Relaxed surfaces of Pd3B (Pnma)

Miller indices refer to the conventional cell with roughly a = 5.5 Å, b = 7.6 Å, c = 4.8 Å. A slab's termination, or an adsorbate's site, needn't be the most stable one. Unless it was free, the lattice is the bulk crystal's, which may come from another functional.

A (001) slab (8 B and 24 Pd atoms), relaxed in RPBE:
32
Lattice="5.559 0 0 0 7.7714 0 0 0 23.4735" pbc="T T F"
Pd 0.22 1.943 7.716
Pd 1.723 4.405 7.692
Pd 1.723 7.252 7.692
B 3.183 5.829 7.827
Pd 4.557 4.414 8.349
Pd 4.557 7.244 8.349
Pd 3.007 1.943 8.521
B 0.576 5.829 8.875
B 4.883 1.943 9.566
Pd 2.533 5.829 10.033
Pd 0.972 0.579 10.174
Pd 0.972 3.307 10.174
Pd 3.76 0.568 10.878
Pd 3.76 3.318 10.878
Pd 5.338 5.829 10.891
B 2.148 1.943 11.435
B 3.411 5.829 12.039
Pd 0.221 1.943 12.583
Pd 1.799 4.454 12.596
Pd 1.799 7.203 12.596
Pd 4.587 4.465 13.299
Pd 4.587 7.192 13.299
Pd 3.026 1.943 13.44
B 0.676 5.829 13.907
B 4.983 1.943 14.599
Pd 2.552 5.829 14.953
Pd 1.002 0.528 15.124
Pd 1.002 3.358 15.124
B 2.376 1.943 15.647
Pd 3.836 0.519 15.782
Pd 3.836 3.366 15.782
Pd 5.339 5.829 15.758

A (001) slab with H added as an adsorbate (8 B, 1 H and 24 Pd atoms), relaxed in RPBE with the first 20 atoms held:
33
Lattice="5.559 0 0 0 7.7714 0 0 0 23.4735" pbc="T T F"
Pd 1.723 4.405 6.442
Pd 1.723 7.252 6.442
Pd 0.22 1.943 6.466
B 3.183 5.829 6.577
Pd 4.557 4.414 7.099
Pd 4.557 7.244 7.099
Pd 3.007 1.943 7.271
B 0.576 5.829 7.625
B 4.883 1.943 8.316
Pd 2.533 5.829 8.783
Pd 0.972 0.579 8.924
Pd 0.972 3.307 8.924
Pd 3.76 0.568 9.628
Pd 3.76 3.318 9.628
Pd 5.338 5.829 9.641
B 2.148 1.943 10.185
B 3.411 5.829 10.789
Pd 0.221 1.943 11.333
Pd 1.799 4.454 11.346
Pd 1.799 7.203 11.346
Pd 4.589 7.197 12.042
Pd 4.59 4.461 12.053
Pd 3.024 1.951 12.201
B 0.645 5.83 12.643
B 4.976 1.964 13.351
Pd 2.53 5.839 13.72
Pd 0.993 0.531 13.852
Pd 0.975 3.359 13.871
B 2.344 1.948 14.407
Pd 3.835 0.557 14.534
Pd 5.332 5.851 14.546
Pd 3.794 3.38 14.591
H 3.667 5.252 15.047

A (001) slab with H added as an adsorbate (8 B, 1 H and 24 Pd atoms), relaxed in RPBE with the first 20 atoms held:
33
Lattice="5.559 0 0 0 7.7714 0 0 0 23.4735" pbc="T T F"
Pd 1.723 4.405 6.442
Pd 1.723 7.252 6.442
Pd 0.22 1.943 6.466
B 3.183 5.829 6.577
Pd 4.557 4.414 7.099
Pd 4.557 7.244 7.099
Pd 3.007 1.943 7.271
B 0.576 5.829 7.625
B 4.883 1.943 8.316
Pd 2.533 5.829 8.783
Pd 0.972 0.579 8.924
Pd 0.972 3.307 8.924
Pd 3.76 0.568 9.628
Pd 3.76 3.318 9.628
Pd 5.338 5.829 9.641
B 2.148 1.943 10.185
B 3.411 5.829 10.789
Pd 0.221 1.943 11.333
Pd 1.799 4.454 11.346
Pd 1.799 7.203 11.346
Pd 4.592 4.461 12.047
Pd 4.592 7.196 12.047
Pd 3.028 1.943 12.201
B 0.641 5.829 12.637
B 4.971 1.943 13.366
Pd 2.542 5.829 13.708
Pd 0.987 0.531 13.859
Pd 0.987 3.354 13.859
B 2.359 1.943 14.394
Pd 3.817 0.52 14.555
Pd 3.817 3.366 14.555
Pd 5.354 5.829 14.559
H 3.645 5.829 15.105

A (001) slab with H added as an adsorbate (8 B, 1 H and 24 Pd atoms), relaxed in RPBE with the first 20 atoms held:
33
Lattice="5.559 0 0 0 7.7714 0 0 0 23.4735" pbc="T T F"
Pd 1.723 4.405 6.442
Pd 1.723 7.252 6.442
Pd 0.22 1.943 6.466
B 3.183 5.829 6.577
Pd 4.557 4.414 7.099
Pd 4.557 7.244 7.099
Pd 3.007 1.943 7.271
B 0.576 5.829 7.625
B 4.883 1.943 8.316
Pd 2.533 5.829 8.783
Pd 0.972 0.579 8.924
Pd 0.972 3.307 8.924
Pd 3.76 0.568 9.628
Pd 3.76 3.318 9.628
Pd 5.338 5.829 9.641
B 2.148 1.943 10.185
B 3.411 5.829 10.789
Pd 0.221 1.943 11.333
Pd 1.799 4.454 11.346
Pd 1.799 7.203 11.346
Pd 4.575 7.197 12.038
Pd 4.593 4.454 12.058
Pd 3.026 1.953 12.194
B 0.654 5.836 12.632
B 4.984 2.013 13.342
Pd 2.543 5.865 13.724
Pd 1.005 0.571 13.841
Pd 0.989 3.391 13.96
B 2.377 1.946 14.411
Pd 3.865 0.568 14.522
Pd 5.34 5.886 14.489
Pd 3.777 3.422 14.577
H 2.303 4.622 14.909

A (001) slab with H added as an adsorbate (8 B, 1 H and 24 Pd atoms), relaxed in RPBE with the first 20 atoms held:
33
Lattice="5.559 0 0 0 7.7714 0 0 0 23.4735" pbc="T T F"
Pd 1.723 4.405 6.442
Pd 1.723 7.252 6.442
Pd 0.22 1.943 6.466
B 3.183 5.829 6.577
Pd 4.557 4.414 7.099
Pd 4.557 7.244 7.099
Pd 3.007 1.943 7.271
B 0.576 5.829 7.625
B 4.883 1.943 8.316
Pd 2.533 5.829 8.783
Pd 0.972 0.579 8.924
Pd 0.972 3.307 8.924
Pd 3.76 0.568 9.628
Pd 3.76 3.318 9.628
Pd 5.338 5.829 9.641
B 2.148 1.943 10.185
B 3.411 5.829 10.789
Pd 0.221 1.943 11.333
Pd 1.799 4.454 11.346
Pd 1.799 7.203 11.346
Pd 4.579 4.461 12.04
Pd 4.579 7.196 12.04
Pd 3.006 1.943 12.16
B 0.67 5.829 12.624
B 4.972 1.943 13.338
Pd 2.535 5.829 13.709
Pd 1.019 0.552 13.882
Pd 1.019 3.334 13.882
Pd 3.803 0.538 14.474
Pd 3.803 3.348 14.474
Pd 5.321 5.829 14.466
B 2.258 1.943 14.933
H 2.073 1.943 16.147

A (001) slab (12 B and 36 Pd atoms), relaxed in r2SCAN:
48
Lattice="5.4829 0 0 0 7.6291 0 0 0 28.2335" pbc="T T F"
Pd 0.236 1.907 7.716
Pd 1.709 4.318 7.704
Pd 1.709 7.125 7.704
B 3.164 5.722 7.758
Pd 4.501 4.328 8.345
Pd 4.501 7.116 8.345
Pd 2.97 1.907 8.502
B 0.579 5.722 8.889
B 4.824 1.907 9.541
Pd 2.523 5.722 10.004
Pd 0.971 0.557 10.135
Pd 0.971 3.258 10.135
Pd 3.716 0.545 10.832
Pd 3.716 3.27 10.832
Pd 5.28 5.722 10.885
B 2.131 1.907 11.387
B 3.363 5.722 11.988
Pd 0.213 1.907 12.482
Pd 1.763 4.364 12.535
Pd 1.763 7.079 12.535
Pd 4.504 4.363 13.25
Pd 4.504 7.08 13.25
Pd 2.96 1.907 13.358
B 0.613 5.722 13.782
B 4.87 1.907 14.451
Pd 2.523 5.722 14.876
Pd 0.979 0.549 14.983
Pd 0.979 3.266 14.983
Pd 3.72 0.55 15.699
Pd 3.72 3.265 15.699
Pd 5.27 5.722 15.751
B 2.12 1.907 16.246
B 3.351 5.722 16.846
Pd 0.203 1.907 17.349
Pd 1.767 4.359 17.402
Pd 1.767 7.084 17.402
Pd 4.512 4.371 18.098
Pd 4.512 7.072 18.098
Pd 2.96 1.907 18.229
B 0.659 5.722 18.692
B 4.903 1.907 19.344
Pd 2.513 5.722 19.731
Pd 0.982 0.513 19.888
Pd 0.982 3.301 19.888
Pd 3.774 0.504 20.53
B 2.318 1.907 20.476
Pd 3.774 3.311 20.53
Pd 5.247 5.722 20.517

A (010) slab (8 B and 24 Pd atoms), relaxed in r2SCAN:
32
Lattice="4.8623 0 0 0 5.4829 0 0 0 28.4425" pbc="T T F"
Pd 3.284 0.99 7.208
Pd 4.01 3.732 7.208
Pd 0.794 0.201 8.469
B 4.544 2.113 8.516
Pd 1.637 2.943 8.469
B 2.75 4.855 8.516
Pd 3.298 0.966 9.886
Pd 3.995 3.708 9.886
Pd 0.861 1.757 10.945
Pd 1.57 4.498 10.945
B 2.112 0.607 12.304
Pd 3.202 2.526 12.32
B 0.319 3.349 12.304
Pd 4.091 5.267 12.32
Pd 0.853 1.755 13.67
Pd 1.578 4.496 13.67
Pd 3.285 0.987 14.773
Pd 4.009 3.728 14.773
Pd 0.771 0.216 16.122
B 4.543 2.134 16.138
Pd 1.66 2.957 16.122
B 2.751 4.875 16.138
Pd 3.292 0.985 17.498
Pd 4.001 3.726 17.498
Pd 0.867 1.775 18.556
Pd 1.564 4.517 18.556
B 2.113 0.628 19.927
B 0.319 3.369 19.927
Pd 3.225 2.54 19.973
Pd 4.068 5.282 19.973
Pd 0.853 1.751 21.235
Pd 1.578 4.492 21.235

A (031) slab (20 B and 60 Pd atoms), relaxed in r2SCAN:
80
Lattice="5.4829 0 0 0 16.4615 0 0 0 24.714" pbc="T T F"
Pd 1.015 5.208 7.606
Pd 1.726 13.439 7.606
B 0.672 0.794 7.693
Pd 1.725 2.529 7.746
Pd 0.219 8.047 7.71
B 2.07 9.024 7.693
Pd 1.016 10.76 7.746
Pd 2.523 16.278 7.71
Pd 3.762 4.495 7.938
Pd 4.463 12.725 7.938
Pd 4.454 1.807 8.017
Pd 2.982 7.196 8.046
Pd 3.77 10.037 8.017
Pd 5.242 15.427 8.046
B 4.898 6.259 8.552
B 3.326 14.49 8.552
B 2.151 4.734 9.328
B 0.591 12.965 9.328
Pd 0.917 0.924 9.886
Pd 0.213 3.733 9.859
Pd 1.824 9.154 9.886
Pd 2.528 11.964 9.859
Pd 0.997 6.456 10.024
Pd 1.745 14.686 10.024
Pd 3.695 0.265 10.208
Pd 4.53 8.496 10.208
Pd 2.948 2.958 10.255
Pd 3.736 5.822 10.331
Pd 5.277 11.188 10.255
Pd 4.488 14.053 10.331
B 4.842 2.048 10.878
B 3.382 10.279 10.878
B 2.13 0.385 11.663
B 0.612 8.616 11.663
Pd 1.777 4.782 12.091
Pd 2.55 7.671 12.142
Pd 0.965 13.013 12.091
Pd 0.191 15.902 12.142
Pd 0.982 2.142 12.31
Pd 1.76 10.372 12.31
Pd 4.501 4.157 12.404
Pd 3.723 12.388 12.404
Pd 3.706 1.517 12.623
Pd 5.292 6.858 12.572
Pd 4.518 9.748 12.623
Pd 2.933 15.089 12.572
B 3.353 5.913 13.051
B 4.871 14.144 13.051
B 0.641 4.251 13.836
B 2.101 12.482 13.836
Pd 1.747 0.477 14.383
Pd 0.995 8.707 14.383
Pd 2.535 3.341 14.459
Pd 1.788 6.033 14.506
Pd 0.206 11.572 14.459
Pd 0.953 14.264 14.506
Pd 3.738 8.074 14.69
Pd 4.486 16.305 14.69
Pd 4.566 5.375 14.828
Pd 3.659 13.606 14.828
Pd 5.27 2.566 14.855
Pd 2.955 10.796 14.855
B 3.332 1.565 15.386
B 4.892 9.796 15.386
B 0.585 0.04 16.162
B 2.157 8.27 16.162
Pd 1.029 4.492 16.697
Pd 0.241 7.333 16.668
Pd 1.713 12.723 16.697
Pd 2.501 15.564 16.668
Pd 1.721 1.804 16.776
Pd 1.02 10.035 16.776
Pd 3.758 3.77 16.968
B 4.811 5.505 17.021
Pd 2.96 6.483 17.004
Pd 4.467 12 16.968
B 3.413 13.736 17.021
Pd 5.264 14.713 17.004
Pd 4.468 1.091 17.108
Pd 3.757 9.322 17.108

A (021) slab (16 B and 48 Pd atoms), relaxed in r2SCAN:
64
Lattice="5.4829 0 0 0 12.36 0 0 0 25.8654" pbc="T T F"
Pd 0.992 10.135 7.218
Pd 3.09 12.086 7.37
Pd 3.741 9.439 7.657
Pd 1.719 7.515 7.787
B 0.681 5.792 8.004
B 4.844 11.272 8.024
Pd 2.538 4.85 8.19
Pd 4.46 6.846 8.169
Pd 1.786 2.05 8.55
Pd 5.264 4.071 8.685
Pd 4.465 1.431 8.996
B 2.14 9.96 8.993
Pd 0.961 11.858 9.268
B 3.336 3.248 9.358
Pd 0.203 9.099 9.673
Pd 3.7 11.188 9.83
Pd 0.925 6.305 10.155
Pd 2.944 8.36 10.192
B 0.626 1.811 10.336
Pd 3.709 5.703 10.594
Pd 1.747 3.683 10.756
B 4.852 7.577 10.932
Pd 2.524 1.028 11.138
Pd 4.52 3.102 11.165
Pd 5.274 0.338 11.7
Pd 1.737 10.521 11.658
B 2.144 6.123 11.985
Pd 4.511 9.959 12.126
Pd 1 7.936 12.317
B 3.354 11.79 12.32
Pd 0.21 5.278 12.659
Pd 3.732 7.385 12.744
Pd 0.991 2.475 13.122
Pd 2.951 4.582 13.207
Pd 3.741 1.924 13.548
B 0.613 10.43 13.545
Pd 1.77 12.261 13.74
B 4.886 3.737 13.88
Pd 2.533 9.522 14.165
Pd 4.478 11.699 14.207
Pd 1.779 6.758 14.701
Pd 5.266 8.832 14.727
B 2.111 2.283 14.934
Pd 4.489 6.177 15.11
Pd 0.967 4.157 15.271
B 3.367 8.048 15.529
Pd 0.203 1.5 15.673
Pd 3.667 3.555 15.711
Pd 0.959 11.032 16.035
Pd 2.944 0.761 16.193
B 0.594 6.611 16.508
Pd 3.702 10.362 16.598
Pd 1.723 8.428 16.869
B 4.881 12.26 16.872
Pd 2.523 5.789 17.181
Pd 4.527 7.809 17.315
Pd 1.719 3.014 17.697
Pd 5.279 5.01 17.675
B 2.103 10.948 17.841
B 3.422 4.067 17.862
Pd 4.461 2.345 18.078
Pd 0.999 0.421 18.208
Pd 0.349 10.134 18.495
Pd 3.733 12.085 18.647
